Relaxed structures: Pnma MoGe2(001) on Fm-3m Rh(111)

2 cells of MoGe2(001) on 7 of Rh(111), with [010] along [2-31]; the film is strained by +2.8% and −2.9% in the plane and +0.2% along its normal. The learned potential PET-MAD placed the film on the substrate, for up to three pairs of terminations. DFT then relaxed up to 6 Å on each side of the interface, with the rest of the substrate held and the rest of the film rigid, and the same atoms of each slab alone.

The interface (24 Ge, 12 Mo and 42 Rh atoms), relaxed in r2SCAN+rVV10:
78
Lattice="-1.3416 6.971 0 -5.3662 -4.6473 0 0 0 38.4" pbc="T T F"
Rh -5.364 -1.55 6.799
Rh -2.681 -1.55 6.799
Rh -4.022 0.774 6.799
Rh -1.339 0.774 6.799
Rh -5.364 3.098 6.799
Rh -2.681 3.098 6.799
Rh -1.339 5.421 6.799
Rh -5.365 -3.1 8.938
Rh -4.024 -0.777 8.938
Rh -1.341 -0.777 8.938
Rh -5.365 1.547 8.938
Rh -2.682 1.547 8.938
Rh -4.024 3.87 8.938
Rh -1.341 3.87 8.938
Rh -5.36 -4.643 11.101
Rh -4.019 -2.319 11.101
Rh -5.36 0.005 11.101
Rh -2.677 0.005 11.101
Rh -4.019 2.328 11.101
Rh -1.336 2.328 11.101
Rh -2.677 4.652 11.101
Rh -5.353 -1.55 13.302
Rh -2.659 -1.548 13.308
Rh -4.019 0.777 13.287
Rh -1.317 0.768 13.298
Rh -5.355 3.101 13.309
Rh -2.678 3.103 13.279
Rh -1.333 5.419 13.299
Rh -2.673 1.528 15.423
Rh -5.352 -3.096 15.497
Rh -3.984 -0.77 15.45
Rh -1.313 -0.8 15.539
Rh -5.368 1.56 15.478
Rh -3.986 3.875 15.489
Rh -1.349 3.865 15.451
Rh -5.408 -0.018 17.564
Rh -4.004 2.289 17.622
Rh -1.441 2.357 17.596
Rh -3.985 -2.293 17.659
Rh -2.679 0.016 17.695
Rh -0.053 0.042 17.815
Rh -2.718 4.578 18.233
Ge -5.556 -2.545 19.61
Ge -6.13 0.938 19.677
Mo -3.985 -0.489 19.781
Mo -4.655 3.181 19.815
Mo -1.016 0.124 21.047
Mo -1.729 3.638 21.052
Ge -3.271 1.505 21.37
Ge -2.587 -1.941 21.46
Ge -4.733 -0.577 22.24
Ge -5.388 2.904 22.251
Ge -0.693 2.002 22.864
Ge -1.362 5.496 22.875
Ge -2.136 -0.073 23.693
Ge -2.801 3.405 23.691
Mo -3.702 -2.184 24.041
Mo -4.37 1.298 24.032
Mo -1.357 1.882 25.355
Mo -2.028 5.367 25.355
Ge -5.144 -0.66 25.697
Ge -5.815 2.825 25.697
Ge -3.022 -2.054 26.52
Ge -3.692 1.432 26.52
Ge -1.695 0.009 27.153
Ge -2.365 3.494 27.153
Ge -5.612 -2.552 28.012
Ge -6.282 0.934 28.012
Mo -4.036 -0.442 28.343
Mo -4.707 3.043 28.343
Mo -0.988 0.146 29.606
Mo -1.659 3.631 29.606
Ge -2.523 -1.958 29.877
Ge -3.194 1.527 29.877
Ge -4.743 -0.57 30.916
Ge -5.413 2.916 30.916
Ge -0.838 1.984 31.605
Ge -1.508 5.47 31.605

The strained slab of Pnma MoGe2(001) alone (24 Ge and 12 Mo atoms), relaxed in r2SCAN+rVV10:
36
Lattice="-1.3416 6.971 0 -5.3662 -4.6473 0 0 0 25.6" pbc="T T F"
Ge -5.518 -2.561 6.792
Ge -6.189 0.924 6.791
Mo -4.143 -0.49 7.085
Mo -4.813 2.995 7.085
Mo -0.972 0.121 8.282
Mo -1.643 3.607 8.282
Ge -2.546 -1.989 8.473
Ge -3.217 1.496 8.475
Ge -4.66 -0.589 9.485
Ge -5.331 2.897 9.485
Ge -0.658 1.989 10.103
Ge -1.329 5.474 10.103
Ge -2.111 -0.097 10.875
Ge -2.782 3.388 10.875
Mo -3.684 -2.208 11.278
Mo -4.355 1.277 11.277
Mo -1.347 1.859 12.581
Mo -2.018 5.344 12.581
Ge -5.135 -0.683 12.923
Ge -5.805 2.802 12.923
Ge -3.012 -2.077 13.746
Ge -3.683 1.409 13.746
Ge -1.685 -0.014 14.379
Ge -2.356 3.471 14.379
Ge -5.602 -2.575 15.239
Ge -6.273 0.911 15.239
Mo -4.026 -0.465 15.57
Mo -4.697 3.02 15.57
Mo -0.978 0.123 16.833
Mo -1.649 3.608 16.833
Ge -2.514 -1.981 17.103
Ge -3.185 1.504 17.103
Ge -4.733 -0.593 18.142
Ge -5.404 2.893 18.142
Ge -0.828 1.961 18.832
Ge -1.499 5.447 18.832

The interface (24 Ge, 12 Mo and 42 Rh atoms), relaxed in r2SCAN+rVV10:
78
Lattice="-1.3416 6.971 0 -5.3662 -4.6473 0 0 0 38.4" pbc="T T F"
Rh -5.364 -1.55 6.969
Rh -2.681 -1.55 6.969
Rh -4.022 0.774 6.969
Rh -1.339 0.774 6.969
Rh -5.364 3.098 6.969
Rh -2.681 3.098 6.969
Rh -1.339 5.421 6.969
Rh -5.365 -3.1 9.108
Rh -4.024 -0.777 9.108
Rh -1.341 -0.777 9.108
Rh -5.365 1.547 9.108
Rh -2.682 1.547 9.108
Rh -4.024 3.87 9.108
Rh -1.341 3.87 9.108
Rh -5.36 -4.643 11.271
Rh -4.019 -2.319 11.271
Rh -5.36 0.005 11.271
Rh -2.677 0.005 11.271
Rh -4.019 2.328 11.271
Rh -1.336 2.328 11.271
Rh -2.677 4.652 11.271
Rh -5.363 -1.56 13.466
Rh -2.688 -1.543 13.465
Rh -4.016 0.777 13.471
Rh -1.334 0.769 13.469
Rh -5.362 3.107 13.456
Rh -2.677 3.1 13.47
Rh -1.336 5.416 13.462
Rh -4.029 -0.765 15.649
Rh -1.371 -0.8 15.643
Rh -5.358 1.589 15.602
Rh -1.349 3.833 15.637
Rh -4.035 3.878 15.625
Rh -5.386 -3.096 15.655
Rh -2.652 1.518 15.654
Rh -5.465 0.092 17.678
Rh -0.102 0.039 17.788
Rh -3.897 2.324 17.788
Rh -2.675 4.633 17.821
Rh -4.059 -2.364 17.875
Rh -2.679 -0.024 18.107
Rh -1.3 2.499 18.721
Ge -5.372 2.742 19.61
Ge -4.607 -0.695 19.651
Ge -2.288 -1.911 19.978
Ge -3.041 1.429 20.078
Ge -1.507 3.494 21.042
Ge -0.773 0.063 21.238
Mo -4.636 -2.505 21.407
Mo -5.303 0.968 21.454
Mo -2.345 1.562 22.644
Mo -3.001 5.038 22.587
Ge -3.883 -0.563 23.086
Ge -4.564 2.936 23.091
Ge -5.37 -2.64 23.86
Ge -6.041 0.837 23.871
Ge -1.315 -0.061 24.472
Ge -1.989 3.431 24.468
Ge -2.761 -2.144 25.305
Ge -3.432 1.342 25.305
Mo -5.009 -0.766 25.646
Mo -5.68 2.719 25.646
Mo -1.977 -0.185 26.925
Mo -2.648 3.301 26.925
Ge -0.386 1.928 27.381
Ge -1.057 5.414 27.381
Ge -4.255 -0.622 28.144
Ge -4.926 2.864 28.144
Ge -2.858 1.454 28.809
Ge -3.529 4.939 28.809
Mo -4.613 -2.499 29.956
Mo -5.284 0.987 29.956
Ge -0.748 0.053 30.198
Ge -1.419 3.538 30.198
Mo -2.48 1.527 31.284
Mo -3.151 5.013 31.284
Ge -3.853 -0.545 31.472
Ge -4.524 2.94 31.472

The strained slab of Pnma MoGe2(001) alone (24 Ge and 12 Mo atoms), relaxed in r2SCAN+rVV10:
36
Lattice="-1.3416 6.971 0 -5.3662 -4.6473 0 0 0 25.6" pbc="T T F"
Ge -4.723 -0.726 6.643
Ge -5.401 2.758 6.644
Ge -2.667 -2.139 7.458
Ge -3.339 1.352 7.458
Ge -0.737 0.038 8.546
Ge -1.409 3.523 8.543
Mo -4.699 -2.531 8.859
Mo -5.37 0.954 8.859
Mo -2.393 1.528 9.966
Mo -3.063 5.012 9.966
Ge -3.954 -0.58 10.447
Ge -4.626 2.905 10.447
Ge -5.427 -2.672 11.26
Ge -6.098 0.814 11.26
Ge -1.385 -0.087 11.834
Ge -2.056 3.399 11.834
Ge -2.819 -2.172 12.69
Ge -3.49 1.314 12.69
Mo -5.067 -0.794 13.031
Mo -5.738 2.691 13.031
Mo -2.035 -0.213 14.31
Mo -2.706 3.272 14.31
Ge -0.444 1.9 14.766
Ge -1.115 5.385 14.766
Ge -4.313 -0.65 15.529
Ge -4.983 2.836 15.529
Ge -2.916 1.426 16.194
Ge -3.587 4.911 16.194
Mo -4.671 -2.527 17.341
Mo -5.341 0.958 17.341
Ge -0.806 0.025 17.584
Ge -1.477 3.51 17.584
Mo -2.538 1.499 18.669
Mo -3.209 4.985 18.669
Ge -3.911 -0.573 18.858
Ge -4.582 2.912 18.858
